Relaxed structures: P-6m2 WN(10-10) on P42/mnm MgSb2O6(100)

10 cells of WN(10-10) on 2 of MgSb2O6(100), with [1-211] along [001]; the film is strained by +2.9% and +1.8% in the plane and −1.6% along its normal. The learned potential PET-MAD placed the film on the substrate, for up to three pairs of terminations. DFT then relaxed up to 6 Å on each side of the interface, with the rest of the substrate held and the rest of the film rigid, and the same atoms of each slab alone.

The interface (16 Mg, 50 N, 96 O, 32 Sb and 50 W atoms), relaxed in r2SCAN+rVV10:
244
Lattice="0 9.2538 0 -9.3006 0 0 0 0 44.8" pbc="T T F"
O -6.383 2.961 6.939
O -1.733 2.961 6.939
O -6.38 6.292 6.939
O -1.729 6.292 6.939
O -6.156 0 7.069
O -1.505 0 7.069
Mg -6.933 4.627 7.912
Mg -2.282 4.627 7.912
Sb -6.891 1.557 8.047
Sb -2.241 1.557 8.047
Sb -6.89 7.695 8.047
Sb -2.24 7.695 8.047
O -7.99 0 8.772
O -3.34 0 8.772
O -8.031 3.017 8.884
O -3.381 3.017 8.884
O -8.033 6.237 8.883
O -3.382 6.237 8.883
O -5.622 1.556 9.523
O -0.971 1.556 9.523
O -5.605 4.627 9.489
O -0.955 4.627 9.489
O -5.623 7.698 9.524
O -0.973 7.698 9.524
Mg -9.277 0 10.402
Mg -4.627 0 10.402
Sb -4.665 3.082 10.374
Sb -0.014 3.082 10.374
Sb -4.665 6.173 10.374
Sb -0.015 6.173 10.374
O -8.358 1.589 11.285
O -3.708 1.589 11.285
O -8.414 4.628 11.252
O -3.764 4.628 11.252
O -8.358 7.665 11.285
O -3.708 7.665 11.285
O -6.079 0.001 11.839
O -1.429 0.001 11.839
O -6.045 3.043 11.802
O -1.395 3.043 11.802
O -6.044 6.211 11.803
O -1.394 6.211 11.803
Sb -6.975 1.55 12.718
Sb -2.325 1.55 12.718
Mg -6.975 4.627 12.718
Mg -2.325 4.627 12.718
Sb -6.975 7.703 12.718
Sb -2.325 7.703 12.718
O -7.864 0 13.606
O -3.213 0 13.606
O -7.896 3.041 13.639
O -3.246 3.041 13.639
O -7.896 6.212 13.639
O -3.246 6.212 13.639
O -5.571 1.585 14.122
O -0.921 1.585 14.122
O -5.571 7.668 14.122
O -0.921 7.668 14.122
O -5.539 4.627 14.155
O -0.888 4.627 14.155
Mg -4.65 0 15.043
Mg 0 0 15.043
Sb -4.65 3.076 15.043
Sb 0 3.076 15.043
Sb -4.65 6.177 15.043
Sb 0 6.177 15.043
O -8.412 4.627 15.931
O -3.762 4.627 15.931
O -8.38 1.585 15.964
O -3.729 1.585 15.964
O -8.38 7.668 15.964
O -3.729 7.668 15.964
O -6.055 3.041 16.447
O -1.404 3.041 16.447
O -6.055 6.212 16.447
O -1.404 6.212 16.447
O -6.087 0 16.48
O -1.437 0 16.48
Sb -6.975 1.55 17.368
Sb -2.325 1.55 17.368
Mg -6.975 4.627 17.368
Mg -2.325 4.627 17.368
Sb -6.975 7.703 17.368
Sb -2.325 7.703 17.368
O -7.864 0 18.256
O -3.213 0 18.256
O -7.896 3.041 18.289
O -3.246 3.041 18.289
O -7.896 6.212 18.289
O -3.246 6.212 18.289
O -5.571 1.585 18.772
O -0.921 1.585 18.772
O -5.539 4.627 18.805
O -0.888 4.627 18.805
O -5.571 7.668 18.772
O -0.921 7.668 18.772
Mg -4.65 0 19.693
Mg 0 0 19.693
Sb -4.65 3.076 19.693
Sb 0 3.076 19.693
Sb -4.65 6.177 19.693
Sb 0 6.177 19.693
O -8.394 1.589 20.611
O -8.415 4.627 20.591
O -3.759 4.622 20.588
O -8.404 7.665 20.619
O -3.721 7.675 20.621
O -3.742 1.593 20.66
O -6.083 3.061 21.052
O -6.05 6.222 21.091
O -1.385 6.203 21.109
O -6.129 9.226 21.056
O -1.427 0.03 21.191
O -1.389 3.027 21.155
Sb -6.962 1.554 21.957
Mg -6.936 4.634 22.042
Sb -6.986 7.702 21.985
Sb -2.302 7.695 22.006
Sb -2.354 1.57 22.087
Mg -2.356 4.608 22.088
O -7.877 0.015 22.843
O -3.219 6.258 22.939
O -7.857 3.019 22.985
O -7.866 6.24 22.979
O -3.163 9.213 22.998
O -3.217 2.972 23.127
O -5.553 1.493 23.259
O -5.304 4.659 23.317
O -0.831 4.643 23.497
O -5.654 7.7 23.464
O -0.901 7.681 23.456
O -0.939 1.581 23.572
Mg -9.291 0.002 24.134
Mg -4.748 0.014 24.17
Sb -9.257 3.087 24.426
Sb -9.295 6.208 24.419
Sb -4.663 6.184 24.351
Sb -4.821 3.007 24.505
O -7.345 1.832 25.631
O -2.275 6.561 25.575
O -8.295 8.455 25.591
O -6.341 4.858 25.707
O -4.229 0.92 25.798
O -3.393 3.93 25.945
W -2.336 6.549 27.315
W -7.285 1.76 27.384
N -5.43 2.823 27.43
W -8.079 8.499 27.364
N -6.152 9.2 27.446
N -9.23 1.073 27.516
N -8.192 3.821 27.547
W -6.253 4.82 27.459
N -4.402 5.846 27.509
W -4.361 1.05 27.643
N -2.432 1.919 27.622
N -1.456 4.748 27.611
N -7.246 6.622 27.585
N -0.633 7.485 27.626
N -3.314 8.367 27.635
W -3.707 3.876 27.759
W -0.678 2.876 28.235
W -1.604 0.114 28.335
W -8.991 5.608 28.333
W -5.218 7.549 28.336
N -4.675 4.232 29.819
N -5.685 1.469 29.875
N -8.544 2.404 29.901
N -1.893 3.303 29.938
N -7.627 5.179 29.933
N -3.947 7.073 29.949
N -6.528 7.932 29.927
N -0.219 8.918 29.932
N -2.856 0.539 29.966
N -0.953 6.06 29.973
W -7.553 0.571 30.648
W -3.876 2.407 30.646
W -1.042 1.497 30.714
W -6.612 3.304 30.689
W -0.108 4.225 30.717
W -2.922 5.153 30.671
W -5.679 6.11 30.688
W -8.493 6.989 30.708
W -1.979 7.994 30.715
W -4.798 8.894 30.698
N -6.162 0.085 32.29
N -8.952 1.01 32.29
N -2.442 1.935 32.29
N -5.232 2.861 32.29
N -8.022 3.786 32.29
N -1.511 4.711 32.29
N -4.302 5.637 32.29
N -7.092 6.562 32.29
N -0.581 7.487 32.29
N -3.372 8.413 32.29
W -1.509 0.086 33.087
W -4.3 1.012 33.087
W -7.09 1.937 33.087
W -0.579 2.863 33.087
W -3.37 3.788 33.087
W -6.16 4.713 33.087
W -8.95 5.639 33.087
W -2.439 6.564 33.087
W -5.23 7.49 33.087
W -8.02 8.415 33.087
N -2.902 0.55 34.699
N -5.692 1.475 34.699
N -8.483 2.401 34.699
N -1.972 3.326 34.699
N -4.762 4.251 34.699
N -7.553 5.177 34.699
N -1.042 6.102 34.699
N -3.832 7.027 34.699
N -6.622 7.953 34.699
N -0.112 8.878 34.699
W -7.545 0.548 35.536
W -1.034 1.473 35.536
W -3.824 2.398 35.536
W -6.615 3.324 35.536
W -0.104 4.249 35.536
W -2.894 5.175 35.536
W -5.684 6.1 35.536
W -8.475 7.025 35.536
W -1.964 7.951 35.536
W -4.755 8.876 35.536
N -6.151 0.085 37.169
N -8.941 1.011 37.169
N -2.431 1.936 37.169
N -5.221 2.862 37.169
N -8.011 3.787 37.169
N -1.501 4.712 37.169
N -4.291 5.638 37.169
N -7.081 6.563 37.169
N -0.571 7.489 37.169
N -3.361 8.414 37.169
W -1.506 0.085 37.834
W -4.296 1.01 37.834
W -7.087 1.936 37.834
W -0.576 2.861 37.834
W -3.366 3.787 37.834
W -6.157 4.712 37.834
W -8.947 5.637 37.834
W -2.436 6.563 37.834
W -5.226 7.488 37.834
W -8.017 8.413 37.834

The strained slab of P-6m2 WN(10-10) alone (50 N and 50 W atoms), relaxed in r2SCAN+rVV10:
100
Lattice="0 9.2538 0 -9.3006 0 0 0 0 24" pbc="T T F"
N -6.396 0.431 6.854
N -9.186 1.356 6.854
N -2.676 2.282 6.854
N -5.466 3.207 6.854
N -8.256 4.133 6.854
N -1.746 5.058 6.854
N -4.536 5.984 6.854
N -7.326 6.909 6.854
N -0.816 7.834 6.854
N -3.606 8.76 6.854
W -1.746 0.429 7.532
W -4.536 1.354 7.532
W -7.326 2.28 7.532
W -0.815 3.206 7.532
W -3.606 4.13 7.532
W -6.396 5.056 7.532
W -9.186 5.983 7.532
W -2.676 6.907 7.532
W -5.466 7.832 7.532
W -8.256 8.759 7.532
N -3.14 0.892 9.188
N -5.93 1.817 9.188
N -8.721 2.743 9.188
N -2.211 3.668 9.188
N -5.001 4.593 9.188
N -7.791 5.519 9.188
N -1.281 6.444 9.188
N -4.07 7.369 9.188
N -6.861 8.295 9.188
N -0.35 9.22 9.188
W -7.795 0.894 9.922
W -1.285 1.819 9.922
W -4.075 2.745 9.922
W -6.865 3.67 9.922
W -0.355 4.595 9.922
W -3.145 5.521 9.922
W -5.935 6.446 9.922
W -8.725 7.371 9.922
W -2.215 8.297 9.922
W -5.005 9.223 9.922
N -6.399 0.428 11.577
N -9.189 1.353 11.577
N -2.679 2.279 11.577
N -5.469 3.204 11.577
N -8.259 4.13 11.577
N -1.749 5.055 11.577
N -4.539 5.98 11.577
N -7.329 6.906 11.577
N -0.819 7.831 11.577
N -3.609 8.757 11.577
W -1.747 0.43 12.374
W -4.537 1.356 12.374
W -7.327 2.281 12.374
W -0.817 3.206 12.374
W -3.607 4.132 12.374
W -6.397 5.057 12.374
W -9.187 5.983 12.374
W -2.677 6.908 12.374
W -5.467 7.833 12.374
W -8.257 8.759 12.374
N -3.139 0.893 13.985
N -5.93 1.819 13.985
N -8.72 2.744 13.985
N -2.209 3.67 13.985
N -5 4.595 13.985
N -7.79 5.52 13.985
N -1.279 6.446 13.985
N -4.069 7.371 13.985
N -6.86 8.296 13.985
N -0.349 9.222 13.985
W -7.782 0.891 14.823
W -1.271 1.817 14.823
W -4.062 2.742 14.823
W -6.852 3.668 14.823
W -0.341 4.593 14.823
W -3.132 5.518 14.823
W -5.922 6.444 14.823
W -8.712 7.369 14.823
W -2.201 8.294 14.823
W -4.992 9.22 14.823
N -6.388 0.429 16.456
N -9.178 1.355 16.456
N -2.668 2.28 16.456
N -5.458 3.205 16.456
N -8.248 4.131 16.456
N -1.738 5.056 16.456
N -4.528 5.981 16.456
N -7.318 6.907 16.456
N -0.808 7.832 16.456
N -3.598 8.758 16.456
W -1.743 0.429 17.12
W -4.534 1.354 17.12
W -7.324 2.28 17.12
W -0.813 3.205 17.12
W -3.603 4.13 17.12
W -6.394 5.056 17.12
W -9.184 5.981 17.12
W -2.674 6.906 17.12
W -5.464 7.832 17.12
W -8.254 8.757 17.12
